Relaxed structures from a DFT study of the reaction O-Hf(C5H5)(NMe2)2* + HCOOH → O-Hf(C5H5)(NMe2)(O2CH)* + HNMe2 (co-reactant's ligand exchange; following O-H* + HfCp(NMe2)3 → O-Hf(C5H5)(NMe2)2* + HNMe2; the grafted Hf is bonded to one O of the surface) on α-cristobalite SiO2(101) with 4.9 single silanols per nm²

They can include metastable forms and reference structures, such as a clean host or a free molecule. Learned potentials proposed many of the starting structures, and made any amorphous part.

A slab (C8H27HfNO66Si32), relaxed in r2SCAN+rVV10 with the first 40 atoms held:
135
Lattice="12.8567 0 0 -2.0524 12.6918 0 0 0 27.5" pbc="T T F"
H 7.08 2.814 6
H 3.353 5.987 6
H -0.375 9.16 6
H 8.755 12.333 6
H 1.73 0.184 6.474
H 10.859 3.357 6.474
H 7.132 6.53 6.474
H 3.405 9.703 6.474
O 5.86 1.102 7.332
O 2.133 4.275 7.332
O 11.262 7.448 7.332
O 7.535 10.621 7.332
Si 6.589 2.542 7.355
Si 2.862 5.715 7.355
Si -0.866 8.888 7.355
Si 8.264 12.061 7.355
Si 2.254 0.294 7.843
O 9.266 0.518 7.774
Si 11.383 3.467 7.843
O 5.539 3.691 7.774
Si 7.656 6.64 7.843
O 1.812 6.864 7.774
Si 3.929 9.813 7.843
O 10.942 10.037 7.774
O 0 2.816 7.898
O 9.129 5.989 7.898
O 5.402 9.162 7.898
O 1.675 12.335 7.898
Si 5.232 0.017 8.345
O 2.383 1.84 8.29
Si 1.505 3.19 8.345
O 11.512 5.013 8.29
Si 10.634 6.363 8.345
O 7.785 8.186 8.29
Si 6.907 9.536 8.345
O 4.058 11.358 8.29
O 7.806 2.577 8.414
O 4.078 5.75 8.414
O 0.351 8.923 8.414
O 9.48 12.096 8.414
Si 9.102 1.719 8.849
Si 5.381 4.894 8.849
Si 1.651 8.064 8.849
O 10.409 2.669 8.866
O 6.681 5.851 8.862
O 2.952 9.021 8.864
Si 10.778 11.239 8.854
O -0.776 12.193 8.866
O 5.228 0.638 9.839
O 1.524 3.804 9.835
O 10.681 7.01 9.82
O 6.941 10.193 9.817
O 8.871 1.149 10.341
O 5.218 4.323 10.349
O 1.467 7.454 10.333
O 10.57 10.678 10.357
O 9.282 5.296 11.218
O 5.483 8.522 11.199
Si 4.609 0.432 11.32
O 0.128 2.145 11.333
Si 0.899 3.571 11.299
Si 10.025 6.734 11.26
Si 6.278 9.931 11.259
O 1.728 11.732 11.335
O -0.142 4.767 11.619
O 8.977 7.911 11.601
O 5.262 11.124 11.627
O 3.642 1.672 11.689
Si 9.404 1.323 11.857
Si 5.726 4.561 11.868
Si 1.963 7.685 11.856
Si 11.071 10.829 11.89
O 10.872 0.668 11.989
O 7.192 3.931 12.113
O 3.437 7.071 12.1
O -0.315 10.208 12.08
O 5.859 6.132 12.219
O 2.074 9.253 12.195
O 9.56 2.881 12.264
Si 4.978 7.478 12.335
O 5.805 0.416 12.409
Si 12.386 1.072 12.381
O 2.069 3.644 12.404
Si 8.744 4.271 12.359
O 11.18 6.769 12.394
O 7.447 9.916 12.378
Si 1.224 10.617 12.401
O -1.692 12.378 12.357
Si -0.352 5.909 12.747
Si 8.751 9.037 12.744
O 8.385 0.559 12.849
Si 3.407 2.825 12.812
O 4.676 3.832 12.843
O 0.92 6.903 12.82
O 10.035 10.019 12.843
Si 5.065 12.243 12.785
O 12.49 1.79 13.843
O 8.972 4.967 13.82
O 5.166 8.169 13.802
O 1.436 11.146 13.892
H 9.882 4.943 14.147
H 6.075 8.211 14.131
O -0.688 5.215 14.185
O 8.402 8.311 14.161
O 4.895 11.543 14.24
O 3.129 2.247 14.286
H 8.694 7.398 14.264
H 4.709 10.596 14.272
H -0.243 4.381 14.375
H 12.435 1.234 14.623
H 3.85 1.76 14.722
H 2.754 7.74 14.9
H 1.239 8.642 14.868
H -1.227 11.36 14.973
O 4.808 0.567 15.509
C 2.072 8.345 15.51
Hf 1.809 11.267 15.82
H 1.779 0.989 15.934
C -0.699 11.496 15.906
N 2.763 9.499 16.067
H 1.666 7.697 16.301
C 1.839 0.024 16.42
C 5.646 0.378 16.447
H 4.539 8.426 16.383
H 6.429 1.122 16.635
H -0.531 9.407 16.671
C -0.314 10.458 16.792
C 3.842 9.068 16.935
O 3.503 12.033 17.14
H 4.39 9.921 17.328
C 0.473 12.434 17.627
H 3.46 8.479 17.783
C 0.403 11.043 17.865
H 3.035 0.462 18.25
H 0.849 10.513 18.693

A slab (C8H27HfNO66Si32), relaxed in r2SCAN+rVV10 with the first 40 atoms held:
135
Lattice="12.8567 0 0 -2.0524 12.6918 0 0 0 27.5" pbc="T T F"
H 7.08 2.814 6
H 3.353 5.987 6
H -0.375 9.16 6
H 8.755 12.333 6
H 1.73 0.184 6.474
H 10.859 3.357 6.474
H 7.132 6.53 6.474
H 3.405 9.703 6.474
O 5.86 1.102 7.332
O 2.133 4.275 7.332
O 11.262 7.448 7.332
O 7.535 10.621 7.332
Si 6.589 2.542 7.355
Si 2.862 5.715 7.355
Si -0.866 8.888 7.355
Si 8.264 12.061 7.355
Si 2.254 0.294 7.843
O 9.266 0.518 7.774
Si 11.383 3.467 7.843
O 5.539 3.691 7.774
Si 7.656 6.64 7.843
O 1.812 6.864 7.774
Si 3.929 9.813 7.843
O 10.942 10.037 7.774
O 0 2.816 7.898
O 9.129 5.989 7.898
O 5.402 9.162 7.898
O 1.675 12.335 7.898
Si 5.232 0.017 8.345
O 2.383 1.84 8.29
Si 1.505 3.19 8.345
O 11.512 5.013 8.29
Si 10.634 6.363 8.345
O 7.785 8.186 8.29
Si 6.907 9.536 8.345
O 4.058 11.358 8.29
O 7.806 2.577 8.414
O 4.078 5.75 8.414
O 0.351 8.923 8.414
O 9.48 12.096 8.414
Si 10.777 11.236 8.849
Si 9.11 1.72 8.854
O 10.408 2.679 8.863
Si 5.376 4.891 8.86
O 6.681 5.845 8.865
Si 1.65 8.067 8.854
O 2.955 9.018 8.864
O -0.776 12.191 8.864
O 5.226 0.63 9.847
O 1.506 3.862 9.805
O 10.661 7.008 9.822
O 6.961 10.165 9.822
O 10.547 10.639 10.327
O 8.953 1.155 10.359
O 5.183 4.338 10.37
O 1.452 7.518 10.364
O 9.204 5.328 11.216
O 5.444 8.51 11.205
Si 6.25 9.918 11.238
Si 4.594 0.4 11.32
O 0.11 2.18 11.26
Si 0.864 3.614 11.255
Si 9.972 6.754 11.251
O 1.717 11.697 11.304
O 5.248 11.147 11.518
O -0.175 4.804 11.605
O 8.93 7.941 11.578
O 3.611 1.626 11.701
Si 9.416 1.368 11.899
Si 5.649 4.545 11.912
Si 1.909 7.729 11.902
Si 11.035 10.837 11.859
O -0.359 10.187 12.05
O 10.893 0.785 12.184
O 7.128 3.95 12.151
O 3.379 7.113 12.15
O -1.67 12.408 12.198
O 9.501 2.933 12.287
O 2.057 3.681 12.332
O 5.756 6.115 12.293
O 2.021 9.281 12.33
O 5.776 0.365 12.43
Si 12.459 1.116 12.379
Si 8.678 4.315 12.373
O 11.12 6.784 12.393
Si 4.926 7.495 12.364
O 7.377 9.914 12.397
Si 1.151 10.649 12.406
Si -0.409 5.93 12.744
Si 8.71 9.061 12.73
Si 5.075 12.215 12.727
O 8.36 0.568 12.821
Si 3.325 2.785 12.804
O 0.857 6.932 12.846
O 9.963 10.07 12.798
O 4.623 3.759 12.883
O 8.912 5.033 13.824
O 5.144 8.234 13.811
O -0.103 1.735 13.86
O 1.27 11.319 13.862
H 0.839 1.875 14.075
H 6.051 8.212 14.148
O 8.393 8.32 14.149
H 4.943 10.436 14.054
O 4.978 11.399 14.128
O 2.811 2.198 14.21
H 9.82 4.993 14.155
O -0.759 5.227 14.175
H 8.684 7.404 14.233
H -0.313 4.402 14.388
H 3.23 1.537 14.863
O -1.339 11.191 15.002
H 1.245 8.461 15.209
H 3.361 12.509 15.151
H 5.515 1.553 15.448
Hf 0.717 11.525 15.728
C -1.809 12.054 15.798
H 9.983 12.309 15.774
C 5.167 0.599 15.868
N 3.729 0.637 16.134
C 1.26 9.11 16.074
H 3.338 9.914 16.051
C 2.363 9.881 16.515
O -1.029 12.614 16.621
H 5.741 0.41 16.785
H -0.823 8.971 16.835
H 3.801 2.582 16.942
C 0.172 9.378 16.933
C 3.439 1.581 17.208
H 2.369 1.64 17.39
C 1.957 10.614 17.661
C 0.601 10.305 17.915
H 3.942 1.287 18.139
H 2.572 11.297 18.228
H -0.01 10.729 18.697

A slab (C8H27HfNO66Si32), relaxed in r2SCAN+rVV10 with the first 40 atoms held:
135
Lattice="12.8567 0 0 -2.0524 12.6918 0 0 0 27.5" pbc="T T F"
H 7.08 2.814 6
H 3.353 5.987 6
H -0.375 9.16 6
H 8.755 12.333 6
H 1.73 0.184 6.474
H 10.859 3.357 6.474
H 7.132 6.53 6.474
H 3.405 9.703 6.474
O 5.86 1.102 7.332
O 2.133 4.275 7.332
O 11.262 7.448 7.332
O 7.535 10.621 7.332
Si 6.589 2.542 7.355
Si 2.862 5.715 7.355
Si -0.866 8.888 7.355
Si 8.264 12.061 7.355
Si 2.254 0.294 7.843
O 9.266 0.518 7.774
Si 11.383 3.467 7.843
O 5.539 3.691 7.774
Si 7.656 6.64 7.843
O 1.812 6.864 7.774
Si 3.929 9.813 7.843
O 10.942 10.037 7.774
O 0 2.816 7.898
O 9.129 5.989 7.898
O 5.402 9.162 7.898
O 1.675 12.335 7.898
Si 5.232 0.017 8.345
O 2.383 1.84 8.29
Si 1.505 3.19 8.345
O 11.512 5.013 8.29
Si 10.634 6.363 8.345
O 7.785 8.186 8.29
Si 6.907 9.536 8.345
O 4.058 11.358 8.29
O 7.806 2.577 8.414
O 4.078 5.75 8.414
O 0.351 8.923 8.414
O 9.48 12.096 8.414
Si 10.774 11.237 8.849
Si 9.109 1.72 8.854
O 10.408 2.678 8.863
Si 5.378 4.893 8.853
O 6.681 5.847 8.864
Si 1.65 8.066 8.853
O 2.953 9.02 8.864
O -0.775 12.188 8.866
O 1.524 3.848 9.815
O 10.677 7.01 9.819
O 6.943 10.191 9.815
O 5.224 0.607 9.853
O 10.52 10.657 10.333
O 8.947 1.158 10.361
O 5.192 4.328 10.357
O 1.465 7.487 10.351
O 0.142 2.137 11.237
O 9.224 5.332 11.213
O 5.465 8.533 11.2
Si 6.263 9.945 11.25
Si 4.608 0.405 11.336
Si 0.878 3.581 11.261
Si 10.001 6.752 11.253
O 1.728 11.711 11.396
O -0.172 4.76 11.617
O 8.968 7.947 11.581
O 5.261 11.157 11.592
O 3.632 1.653 11.669
Si 9.429 1.37 11.895
Si 5.682 4.554 11.885
Si 1.936 7.703 11.885
Si 11.053 10.824 11.85
O -0.346 10.163 11.984
O 7.152 3.939 12.125
O 3.416 7.103 12.135
O 10.906 0.772 12.151
O 5.81 6.126 12.241
O 9.534 2.937 12.28
Si 4.963 7.495 12.343
O 2.037 9.257 12.289
O -1.658 12.384 12.252
O 5.8 0.424 12.431
Si 12.467 1.1 12.372
O 2.048 3.643 12.37
Si 8.698 4.312 12.364
O 11.154 6.77 12.389
O 7.423 9.934 12.379
Si 1.147 10.61 12.443
Si -0.383 5.905 12.744
Si 8.736 9.063 12.73
O 8.383 0.588 12.84
Si 3.368 2.799 12.782
O 0.895 6.891 12.831
O 10.011 10.054 12.832
Si 5.077 12.259 12.774
O 4.638 3.801 12.861
O -0.121 1.774 13.834
O 8.915 5.033 13.816
O 5.192 8.205 13.797
O 1.19 11.153 13.938
H 0.813 1.844 14.087
H 6.1 8.189 14.133
O 8.39 8.316 14.14
O 2.954 2.176 14.218
H 9.813 4.977 14.169
O -0.725 5.216 14.184
H 8.68 7.4 14.227
H 4.928 10.538 14.162
O 4.93 11.501 14.2
H -0.33 4.356 14.362
H 3.018 8.903 14.645
H 3.518 1.531 14.687
H 10.574 11.58 14.862
H -0.826 12.453 15.288
C 2.63 9.074 15.635
H 0.803 7.807 15.672
H 10.254 9.283 15.681
C -1.559 11.72 15.673
O 3.958 0.329 15.902
Hf 1.03 10.916 15.912
N -0.911 10.474 16.044
C 1.459 8.499 16.18
C 11.004 9.466 16.46
H 4.063 10.561 16.473
H 10.794 12.198 16.523
C 3.189 9.941 16.605
H -1.34 8.526 16.664
C 3.473 0.571 17.053
H 10.466 9.768 17.369
H 3.598 1.568 17.498
C 1.301 9 17.498
O 0.796 12.364 17.661
C 2.371 9.882 17.76
H 0.492 8.773 18.174
H 2.509 10.452 18.666

A slab (C8H27HfNO66Si32), relaxed in r2SCAN+rVV10 with the first 40 atoms held:
135
Lattice="12.8567 0 0 -2.0524 12.6918 0 0 0 27.5" pbc="T T F"
H 7.08 2.814 6
H 3.353 5.987 6
H -0.375 9.16 6
H 8.755 12.333 6
H 1.73 0.184 6.474
H 10.859 3.357 6.474
H 7.132 6.53 6.474
H 3.405 9.703 6.474
O 5.86 1.102 7.332
O 2.133 4.275 7.332
O 11.262 7.448 7.332
O 7.535 10.621 7.332
Si 6.589 2.542 7.355
Si 2.862 5.715 7.355
Si -0.866 8.888 7.355
Si 8.264 12.061 7.355
Si 2.254 0.294 7.843
O 9.266 0.518 7.774
Si 11.383 3.467 7.843
O 5.539 3.691 7.774
Si 7.656 6.64 7.843
O 1.812 6.864 7.774
Si 3.929 9.813 7.843
O 10.942 10.037 7.774
O 0 2.816 7.898
O 9.129 5.989 7.898
O 5.402 9.162 7.898
O 1.675 12.335 7.898
Si 5.232 0.017 8.345
O 2.383 1.84 8.29
Si 1.505 3.19 8.345
O 11.512 5.013 8.29
Si 10.634 6.363 8.345
O 7.785 8.186 8.29
Si 6.907 9.536 8.345
O 4.058 11.358 8.29
O 7.806 2.577 8.414
O 4.078 5.75 8.414
O 0.351 8.923 8.414
O 9.48 12.096 8.414
Si 10.777 11.241 8.839
Si 9.108 1.718 8.853
O 10.407 2.678 8.863
Si 5.375 4.89 8.858
O 6.68 5.843 8.866
Si 1.65 8.064 8.85
O 2.953 9.02 8.866
O -0.773 12.19 8.865
O 5.255 0.652 9.836
O 1.531 3.861 9.804
O 10.631 6.989 9.838
O 6.961 10.161 9.827
O 8.953 1.123 10.347
O 1.456 7.483 10.347
O 10.543 10.662 10.324
O 5.164 4.323 10.359
O 0.15 2.147 11.22
O 5.557 8.443 11.232
O 1.827 11.64 11.241
Si 4.649 0.373 11.307
Si 0.903 3.581 11.254
O 9.254 5.325 11.327
Si 10.023 6.748 11.314
Si 6.321 9.873 11.273
O -0.138 4.754 11.629
O 5.277 11.058 11.61
O 3.619 1.544 11.722
O 9.015 7.946 11.709
Si -1.745 10.86 11.819
Si 9.457 1.322 11.875
Si 5.687 4.474 11.887
Si 1.97 7.664 11.87
O -0.289 10.176 11.938
O 7.16 3.841 12.04
O 10.942 0.726 12.113
O 3.449 7.054 12.067
O -1.572 12.417 12.216
O 9.551 2.884 12.26
O 2.097 3.622 12.332
O 5.813 6.032 12.311
O 2.087 9.22 12.286
Si 1.228 10.588 12.313
O 5.834 0.358 12.412
Si 12.493 1.099 12.35
Si 8.683 4.241 12.393
O 11.222 6.774 12.401
Si 4.991 7.417 12.354
O 7.468 9.902 12.407
O 8.425 0.511 12.819
Si 3.362 2.728 12.803
Si -0.335 5.888 12.769
O 0.95 6.873 12.845
Si 8.824 9.113 12.82
O 10.082 10.136 12.828
Si 5.111 12.192 12.756
O 4.671 3.681 12.869
O -0.129 1.76 13.823
O 5.143 8.137 13.819
O 1.312 11.252 13.777
O 8.74 4.825 13.901
H 0.801 1.818 14.102
O 2.861 2.162 14.23
H 9.586 5.131 14.241
O -0.637 5.199 14.209
H 4.99 10.5 14.183
O 4.932 11.463 14.202
H -0.385 4.276 14.316
H 5.993 8.017 14.259
O 8.619 8.513 14.305
H 3.267 1.458 14.804
H 9.234 8.846 14.987
H 2.878 8.912 14.977
H 5.671 0.272 15.448
H 9.85 11.586 15.461
H 0.366 8.221 15.644
C 10.693 10.919 15.699
Hf 0.97 11.319 15.679
O -1.017 11.555 15.749
H 5.249 1.921 15.943
C 2.337 9.242 15.852
O 10.553 9.729 15.892
N 3.717 0.487 16.21
C 5.129 0.858 16.191
C 1.018 8.875 16.205
C 2.819 10.145 16.832
H 3.787 10.625 16.828
H 3.015 2.3 17.036
H 5.598 0.69 17.17
C 2.989 1.224 17.241
H 1.939 0.921 17.268
C 0.686 9.542 17.411
C 1.799 10.323 17.802
H -0.265 9.477 17.918
H 3.424 1.06 18.236
H 1.859 10.96 18.673
